Relaxed structures from a DFT study of a free-standing (11-20) film of 6 cation layers cut from α (corundum, R-3c) Al2O3; indexed on a 4.8 × 4.8 × 13.0 Å cell, with 5 H2O taken up on each face per 36 Å² cell

They can include metastable forms, forms that only their symmetry keeps from distorting, and reference structures, such as a clean host or a free molecule. Many lattices were held, and may come from another functional. Learned potentials proposed many of the starting structures, and made any amorphous part.

A film (24 Al, 20 H and 46 O atoms), relaxed in r2SCAN+rVV10:
90
Lattice="5.1177 0 0 0.7097 6.946 0 0 0 33.4" pbc="T T F"
H 0.655 1.297 7.002
H 5.052 4.03 7.081
O 5.231 3.148 7.418
O 0.507 0.46 7.466
H 4.696 0.564 7.775
H 0.95 3.235 7.961
H 2.631 2.165 8.838
H 5.225 5.875 8.903
H 0.882 0.615 9.071
O 3.511 0.634 9.096
O 2.056 2.898 9.136
H 4.654 2.898 9.083
H 3.576 6.861 9.072
H 2.702 4.367 9.386
O 0.559 5.183 9.397
O 3.092 5.15 9.884
O 0.874 0.636 10.077
O 4.658 2.814 10.07
Al 4.169 1.016 10.745
Al 1.344 2.454 10.74
Al 4.56 4.565 10.779
Al 1.655 5.842 10.769
O 1.21 4.134 11.523
O 4.969 6.283 11.526
O 2.753 1.734 11.677
O 0.19 1.733 12.189
O 3.78 4.141 12.419
O 2.421 6.268 12.408
Al 1.625 1.027 13.13
Al 3.87 2.439 13.132
Al 1.988 4.495 13.153
Al 4.211 5.916 13.157
O 3.418 0.674 13.868
O 2.071 2.792 13.865
O 0.542 5.207 14.069
O 3.1 5.207 14.599
O 0.86 0.67 14.781
O 4.632 2.796 14.783
Al 4.189 1.029 15.512
Al 1.303 2.438 15.511
Al 4.548 4.495 15.515
Al 1.654 5.918 15.515
O 1.218 4.14 16.241
O 4.984 6.273 16.242
O 2.746 1.734 16.433
O 0.188 1.734 16.965
O 3.777 4.141 17.158
O 2.425 6.273 17.158
Al 1.63 1.029 17.888
Al 3.863 2.439 17.887
Al 1.989 4.496 17.884
Al 4.213 5.918 17.884
O 3.419 0.672 18.616
O 2.073 2.797 18.618
O 0.543 5.206 18.8
O 3.1 5.207 19.33
O 0.862 0.675 19.534
O 4.633 2.793 19.531
Al 4.549 4.497 20.242
Al 1.654 5.918 20.246
Al 4.181 1.029 20.267
Al 1.308 2.441 20.269
O 1.222 4.146 20.99
O 4.98 6.272 20.98
O 2.743 1.735 21.21
O 0.18 1.733 21.722
O 3.791 4.13 21.873
O 2.433 6.279 21.876
Al 1.987 4.572 22.63
Al 4.201 5.848 22.62
Al 1.588 1.013 22.659
Al 3.881 2.452 22.654
O 3.392 0.653 23.329
O 2.058 2.831 23.322
O 0.551 5.263 23.516
O 3.083 5.231 24.002
H 0.941 6.047 24.014
O 0.876 0.571 24.263
H 3.396 0.57 24.316
O 4.538 2.834 24.305
H 2.048 2.853 24.327
H 5.183 3.552 24.329
H 3.535 4.538 24.495
H 0.301 1.303 24.561
H 1.983 0.236 25.437
H 3.35 2.905 25.627
O 2.421 3.01 25.934
O 2.82 0.322 25.979
H 3.707 6.386 26.316
H 2.271 2.173 26.398

A film (24 Al, 20 H and 46 O atoms), relaxed in r2SCAN+rVV10:
90
Lattice="5.1177 0 0 0.7097 6.946 0 0 0 33.4" pbc="T T F"
H 5.048 3.836 7.014
H 0.579 1.235 7.117
H 1.964 0.582 7.276
O 1.021 0.411 7.398
O 5.244 2.987 7.416
H 0.963 3.121 7.967
H 5.269 5.911 8.84
H 2.638 2.143 8.858
H 0.885 0.589 9.056
O 3.497 0.635 9.078
O 2.052 2.889 9.111
H 4.639 2.871 9.06
H 3.619 6.814 9.122
H 2.686 4.379 9.356
O 0.549 5.194 9.354
O 3.077 5.158 9.855
O 4.646 2.821 10.048
O 0.855 0.639 10.055
Al 4.156 1.02 10.715
Al 1.33 2.456 10.721
Al 4.548 4.574 10.743
Al 1.638 5.846 10.744
O 1.197 4.14 11.492
O 4.956 6.285 11.498
O 2.74 1.739 11.654
O 0.179 1.736 12.165
O 3.768 4.145 12.389
O 2.408 6.271 12.382
Al 1.614 1.029 13.107
Al 3.857 2.443 13.106
Al 1.976 4.498 13.126
Al 4.199 5.917 13.13
O 3.406 0.676 13.843
O 2.058 2.796 13.841
O 5.647 5.209 14.044
O 3.088 5.21 14.574
O 0.847 0.673 14.758
O 4.619 2.798 14.759
Al 4.175 1.031 15.489
Al 1.29 2.441 15.488
Al 4.534 4.498 15.493
Al 1.641 5.919 15.493
O 1.205 4.143 16.22
O 4.971 6.275 16.219
O 2.732 1.736 16.412
O 5.291 1.736 16.944
O 3.763 4.143 17.137
O 2.412 6.275 17.137
Al 1.616 1.031 17.869
Al 3.849 2.441 17.867
Al 1.975 4.499 17.864
Al 4.2 5.92 17.864
O 3.405 0.674 18.597
O 2.059 2.799 18.599
O 5.647 5.208 18.782
O 3.087 5.209 19.312
O 0.848 0.677 19.517
O 4.618 2.795 19.514
Al 4.535 4.499 20.226
Al 1.641 5.92 20.23
Al 4.167 1.031 20.25
Al 1.294 2.442 20.252
O 1.208 4.147 20.975
O 4.966 6.274 20.964
O 2.729 1.736 21.195
O 5.284 1.734 21.707
O 3.777 4.131 21.858
O 2.419 6.281 21.861
Al 1.574 1.015 22.645
Al 3.867 2.453 22.639
Al 1.973 4.573 22.615
Al 4.186 5.85 22.606
O 3.377 0.654 23.315
O 2.045 2.832 23.309
O 5.654 5.264 23.501
O 3.069 5.232 23.988
H 0.926 6.048 23.999
O 0.861 0.571 24.249
H 3.38 0.571 24.302
O 4.525 2.835 24.29
H 2.036 2.853 24.314
H 5.169 3.554 24.314
H 0.286 1.303 24.547
H 3.52 4.54 24.483
H 1.965 0.233 25.426
H 3.34 2.904 25.614
O 2.411 3.009 25.923
O 2.801 0.32 25.971
H 3.688 6.383 26.308
H 2.262 2.172 26.386

A film (24 Al, 20 H and 46 O atoms), relaxed in r2SCAN+rVV10:
90
Lattice="5.1177 0 0 0.7097 6.946 0 0 0 33.3" pbc="T T F"
H 5.051 3.837 6.98
H 0.569 1.231 7.074
H 1.952 0.573 7.213
O 1.012 0.406 7.352
O 5.248 2.983 7.374
H 0.967 3.115 7.927
H 2.641 2.136 8.82
H 5.271 5.907 8.802
H 0.886 0.585 9.018
O 3.5 0.632 9.04
H 4.641 2.865 9.021
O 2.056 2.883 9.072
H 3.62 6.812 9.082
H 2.689 4.372 9.318
O 0.551 5.19 9.316
O 3.079 5.152 9.816
O 0.858 0.634 10.017
O 4.649 2.816 10.009
Al 4.159 1.015 10.678
Al 1.333 2.451 10.682
Al 4.551 4.569 10.705
Al 1.641 5.841 10.706
O 1.2 4.135 11.454
O 4.959 6.28 11.46
O 2.743 1.735 11.616
O 0.182 1.732 12.127
O 2.411 6.266 12.344
O 3.771 4.141 12.351
Al 1.617 1.025 13.07
Al 3.861 2.438 13.069
Al 1.979 4.494 13.089
Al 4.202 5.913 13.093
O 3.41 0.672 13.805
O 2.061 2.792 13.803
O 0.533 5.204 14.007
O 3.091 5.205 14.537
O 0.851 0.668 14.721
O 4.622 2.795 14.723
Al 4.179 1.026 15.451
Al 1.294 2.437 15.453
Al 4.537 4.495 15.456
Al 1.644 5.914 15.455
O 1.208 4.14 16.184
O 4.974 6.27 16.182
O 2.736 1.732 16.374
O 0.178 1.731 16.908
O 3.767 4.141 17.103
O 2.414 6.27 17.102
Al 1.619 1.024 17.834
Al 3.851 2.437 17.828
Al 1.976 4.5 17.831
Al 4.204 5.916 17.828
O 3.41 0.668 18.556
O 2.062 2.796 18.556
O 5.648 5.209 18.749
O 3.09 5.209 19.284
O 0.848 0.668 19.488
O 4.624 2.793 19.474
Al 4.179 1.021 20.207
Al 1.294 2.448 20.201
Al 4.541 4.497 20.19
Al 1.646 5.91 20.219
O 1.211 4.146 20.928
O 4.967 6.267 20.944
O 2.735 1.712 21.109
O 5.278 1.745 21.68
O 3.773 4.138 21.827
O 2.388 6.274 21.878
Al 1.633 1.089 22.559
Al 3.842 2.46 22.611
Al 1.974 4.492 22.604
Al 4.167 5.838 22.566
O 3.407 0.621 23.257
O 2.104 2.793 23.251
O 5.619 5.163 23.483
H 5.286 4.378 23.988
O 3.053 5.247 24.008
O 0.884 0.638 24.227
H 3.394 0.566 24.256
O 4.648 2.8 24.262
H 1.13 6.72 24.251
H 0.276 1.418 24.449
H 3.393 4.56 24.586
H 2.027 2.847 24.864
H 4.002 2.786 24.983
H 3.318 6.586 25.636
O 2.308 2.857 25.836
O 3.288 0.289 25.874
H 2.791 1.099 26.108
H 1.631 3.335 26.32

A film (24 Al, 20 H and 46 O atoms), relaxed in r2SCAN+rVV10:
90
Lattice="5.1177 0 0 0.7097 6.946 0 0 0 33.3" pbc="T T F"
H 5.072 3.713 6.985
H 1.818 0.297 7.141
H 0.526 1.146 7.094
O 0.886 0.284 7.384
O 5.201 2.861 7.409
H 0.919 2.956 7.982
H 2.959 1.293 8.802
H 5.305 5.877 8.785
O 3.472 0.53 9.128
H 0.861 0.572 9.064
O 2.019 2.801 9.083
H 4.569 2.853 9.082
H 2.383 3.7 9.055
O 0.545 5.183 9.354
H 3.466 6.108 9.411
O 3.11 5.274 9.864
O 0.835 0.645 10.057
O 4.609 2.823 10.067
Al 4.148 1.009 10.736
Al 1.323 2.443 10.718
Al 4.542 4.573 10.743
Al 1.635 5.842 10.751
O 1.219 4.135 11.477
O 4.985 6.281 11.52
O 2.731 1.73 11.663
O 5.295 1.739 12.172
O 3.769 4.144 12.385
O 2.409 6.268 12.399
Al 1.612 1.026 13.115
Al 3.855 2.442 13.114
Al 1.977 4.499 13.129
Al 4.202 5.917 13.138
O 2.06 2.797 13.846
O 3.409 0.676 13.851
O 0.531 5.203 14.051
O 3.091 5.205 14.582
O 0.85 0.671 14.767
O 4.621 2.798 14.766
Al 4.178 1.029 15.497
Al 1.293 2.441 15.496
Al 4.537 4.496 15.501
Al 1.645 5.916 15.499
O 1.207 4.142 16.229
O 4.974 6.272 16.225
O 2.735 1.735 16.418
O 5.294 1.734 16.953
O 3.766 4.143 17.147
O 2.414 6.272 17.146
Al 1.618 1.027 17.877
Al 3.85 2.441 17.873
Al 1.976 4.501 17.877
Al 4.204 5.917 17.87
O 3.41 0.67 18.598
O 2.062 2.797 18.603
O 0.532 5.211 18.793
O 3.093 5.21 19.328
O 0.848 0.671 19.529
O 4.623 2.795 19.52
Al 4.181 1.017 20.243
Al 4.548 4.501 20.232
Al 1.296 2.444 20.254
Al 1.653 5.914 20.264
O 1.216 4.146 20.976
O 4.97 6.269 20.985
O 2.738 1.709 21.158
O 5.275 1.746 21.723
O 3.78 4.147 21.877
O 2.391 6.284 21.912
Al 3.811 2.451 22.594
Al 4.171 5.848 22.604
Al 1.598 1.08 22.661
Al 1.986 4.5 22.656
O 3.403 0.621 23.317
O 2.115 2.8 23.292
O 5.645 5.2 23.521
O 3.13 5.166 24.05
H 5.267 4.513 24.1
H 1.037 6.848 24.247
H 3.407 0.575 24.307
O 0.889 0.69 24.308
O 4.662 2.764 24.283
H 5.247 1.891 24.458
H 2.739 5.881 24.567
H 2.146 2.911 24.881
H 3.973 2.857 24.98
O 2.418 2.93 25.861
O 3.442 0.413 26.024
H 2.494 3.864 26.076
H 3 1.258 26.239
H 4.355 0.521 26.315

A film (24 Al, 20 H and 46 O atoms), relaxed in r2SCAN+rVV10:
90
Lattice="5.1177 0 0 0.7097 6.946 0 0 0 33.5" pbc="T T F"
H 4.876 2.224 7.009
H 1.013 6.336 7.446
O 5.035 3.032 7.513
O 0.386 0.341 7.571
H 0.83 2.886 7.852
H 0.729 0.431 8.508
H 4.065 0.554 8.466
H 2.803 1.504 8.979
H 0.933 4.545 8.958
O 3.383 0.674 9.179
O 2.021 2.785 9.157
H 4.623 2.861 9.167
H 2.611 3.553 9.188
O 5.61 5.244 9.448
H 3.467 5.884 9.375
O 3.092 5.205 9.964
O 0.801 0.664 10.182
O 4.618 2.836 10.16
Al 1.318 2.377 10.815
Al 1.638 5.916 10.832
Al 4.224 1.009 10.879
Al 4.568 4.556 10.878
O 1.231 4.118 11.569
O 4.96 6.262 11.606
O 2.758 1.713 11.751
O 5.294 1.751 12.321
O 3.77 4.136 12.495
O 2.407 6.26 12.507
Al 1.617 1.017 13.225
Al 3.852 2.441 13.235
Al 1.97 4.489 13.215
Al 4.193 5.906 13.248
O 2.067 2.787 13.949
O 3.408 0.665 13.958
O 0.53 5.194 14.151
O 3.091 5.194 14.686
O 0.852 0.662 14.875
O 4.621 2.789 14.881
Al 4.181 1.018 15.605
Al 1.295 2.431 15.602
Al 4.537 4.488 15.607
Al 1.647 5.904 15.601
O 1.209 4.132 16.331
O 4.975 6.262 16.33
O 2.737 1.725 16.525
O 0.178 1.724 17.059
O 2.416 6.263 17.248
O 3.767 4.132 17.252
Al 1.62 1.018 17.981
Al 3.853 2.43 17.981
Al 1.979 4.489 17.977
Al 4.203 5.909 17.976
O 3.41 0.661 18.71
O 2.064 2.788 18.71
O 0.532 5.2 18.894
O 3.092 5.202 19.425
O 0.853 0.662 19.63
O 4.623 2.783 19.625
Al 4.54 4.488 20.337
Al 1.645 5.905 20.346
Al 4.176 1.016 20.362
Al 1.301 2.432 20.361
O 1.214 4.136 21.076
O 4.972 6.26 21.091
O 2.737 1.72 21.304
O 0.182 1.729 21.812
O 3.755 4.123 21.954
O 2.404 6.269 21.998
Al 3.884 2.449 22.739
Al 1.988 4.563 22.724
Al 4.199 5.831 22.731
Al 1.591 1.015 22.757
O 3.421 0.635 23.409
O 2.078 2.813 23.418
O 5.63 5.13 23.61
H 5.274 4.296 24.063
O 3.078 5.221 24.12
O 4.558 2.93 24.347
H 3.462 0.605 24.393
O 0.893 0.657 24.392
H 2.052 2.887 24.41
H 1.24 6.703 24.42
H 5.071 2.167 24.674
H 3.435 4.528 24.69
H 1.99 0.506 25.493
O 2.825 0.599 26.07
O 2.027 3.181 26.096
H 1.096 3.18 26.341
H 2.38 2.317 26.389
H 3.66 6.691 26.491

A film (24 Al, 20 H and 46 O atoms), relaxed in r2SCAN+rVV10:
90
Lattice="5.1177 0 0 0.7097 6.946 0 0 0 33.5" pbc="T T F"
H 0.603 1.23 6.98
H 5.171 4.065 7.414
O 0.442 0.422 7.484
O 5.09 3.114 7.541
H 4.647 0.57 7.822
H 1.41 2.904 8.437
H 4.747 3.025 8.479
H 2.673 1.955 8.949
H 5.251 5.859 8.93
H 0.852 0.596 9.138
O 3.455 0.673 9.128
O 2.092 2.784 9.15
H 3.573 6.85 9.159
H 2.718 4.519 9.346
O 0.575 5.16 9.42
O 3.094 5.198 9.935
O 0.858 0.622 10.132
O 4.675 2.793 10.153
Al 4.158 1.08 10.787
Al 4.548 4.488 10.803
Al 1.618 5.848 10.85
Al 1.252 2.449 10.85
O 4.955 6.286 11.541
O 1.225 4.142 11.577
O 2.718 1.745 11.722
O 0.182 1.707 12.293
O 3.779 4.144 12.478
O 2.415 6.267 12.467
Al 1.624 1.016 13.206
Al 3.858 2.441 13.197
Al 1.993 4.498 13.22
Al 4.216 5.914 13.186
O 3.41 0.67 13.92
O 2.068 2.793 13.93
O 0.538 5.209 14.122
O 3.094 5.209 14.658
O 4.624 2.796 14.847
O 0.854 0.668 14.852
Al 4.181 1.025 15.572
Al 1.295 2.44 15.578
Al 4.538 4.499 15.573
Al 1.648 5.915 15.579
O 1.21 4.143 16.304
O 4.976 6.271 16.302
O 2.739 1.733 16.495
O 0.181 1.733 17.031
O 3.769 4.143 17.222
O 2.417 6.271 17.224
Al 3.854 2.44 17.948
Al 4.207 5.916 17.948
Al 1.622 1.025 17.954
Al 1.979 4.502 17.952
O 3.413 0.669 18.675
O 2.065 2.798 18.676
O 0.533 5.21 18.871
O 3.093 5.209 19.405
O 0.85 0.669 19.605
O 4.626 2.797 19.595
Al 4.184 1.019 20.324
Al 1.297 2.449 20.321
Al 4.545 4.5 20.31
Al 1.651 5.911 20.342
O 1.215 4.145 21.054
O 4.969 6.268 21.066
O 2.743 1.712 21.228
O 5.278 1.74 21.794
O 3.777 4.148 21.953
O 2.39 6.283 21.991
Al 1.634 1.092 22.678
Al 3.844 2.466 22.715
Al 1.984 4.484 22.737
Al 4.172 5.834 22.688
O 3.395 0.603 23.4
O 2.116 2.782 23.362
O 5.646 5.187 23.614
H 5.267 4.44 24.139
O 3.129 5.146 24.129
O 4.686 2.761 24.332
H 1.015 6.807 24.282
H 3.381 0.585 24.391
O 0.863 0.664 24.353
H 0.27 1.538 24.521
H 2.778 5.822 24.714
H 2.056 2.912 24.986
H 4.014 2.917 25.01
O 2.217 2.899 25.982
O 3.324 0.467 26.102
H 2.428 3.808 26.212
H 2.917 1.352 26.261
H 4.189 0.506 26.52
